BeRuSi (I4mm)

This crystal was built from BeOsSi (I4mm; itself a constructed crystal) by replacing Os by Ru.

How was it computed?
The geometry is from r2SCAN (VASP, 450 eV cutoff) under symmetry constraints. Single-point runs followed with RPA@r2SCAN (VASP). Values from the hybrid HSE06 (VASP) and PBEsol (VASP) follow a separate relaxation.

Computing times, on virtual CPUs of a shared Intel Xeon server
Method | k-points | One run
r2SCAN (VASP) | 10×10×10 | not given
r2SCAN (GPAW) | 10×10×10 | 1.7 min on 2 CPUs
PBEsol (VASP) | 10×10×10 | not given
mBJ (VASP) | 10×10×10 | not given
HLE17 (VASP) | 10×10×10 | not given
r2SCAN0 (VASP) | 6×6×6 | not given
HSE06 (VASP) | 6×6×6 | not given
RPA@r2SCAN (VASP) | n/a | not given
PBEsol+DMFT (w2dynamics) | 18×18×18 | not given
One run is the wall time to compute the 3-atom cell from scratch, at fixed geometry with those k-points, plus any analysis of its bands, orbitals and charges, which differs between methods. Semilocal runs correct the energies, forces and stresses of r2SCAN0 (VASP) and HSE06 (VASP) for a coarse k-mesh, and a single run's time leaves them out. The RPA's time for a cell covers about twenty starts of its program, on the primitive cell and several k-meshes, which count as one run. DMFT's k-points and times are for primitive cells, which can have fewer atoms, and one run covers its bands and all the iterations of its loop.

The RPA's numerical error is about 5 meV per atom in a crystal with a clear gap and 15 in one without, or at times three times that, so it doesn't resolve smaller differences. The HSE06 k-mesh is coarse, which can put its gap about 0.1 eV off.

Where are the atoms?
The crystal is tetragonal (I4mm). Its primitive cell in POSCAR format:
BeRuSi
1.0
0 -2.961 0
-2.961 0 0
1.4805 -1.4805 -3.8105
Be Si Ru
1 1 1
Direct
0.3365 0.6635 0.3269
0.6709 0.3291 0.6582
0.0002 0.9998 0.9996

What does the calculation predict?
Property | Method and value
Band gap (eV) | r2SCAN gives 0.02, HSE06 gives 0.55, PBEsol gives 0.00
Formation energy (eV/atom) | r2SCAN gives −0.588, HSE06 gives −0.749, PBEsol gives −0.624, RPA@r2SCAN gives −0.556
Volume per atom (Å³) | r2SCAN gives 11.14, HSE06 gives 10.98, PBEsol gives 11.05
Bulk modulus (GPa) | PBEsol gives 229
Harmonic-mean electron mass (m_e) | HSE06 gives 0.631
Harmonic-mean hole mass (m_e) | HSE06 gives 0.16

r2SCAN0 typically makes a semiconductor's gap 0.7 eV too wide. The hybrid r2SCAN0 in the program VASP disagrees on the band gap, giving 1.33 eV. Dynamical mean-field theory (PBEsol+DMFT in w2dynamics; U = 4.7 eV and J = 0.62 eV on Ru d) describes the paramagnet at 600 K. Such results depend on U and J. The paramagnet is a semimetal, or has a gap too narrow to survive at this temperature. It has no large unscreened d moment.

What is known of its stability?
At 0 K, PBEsol finds no imaginary vibration at the zone centre.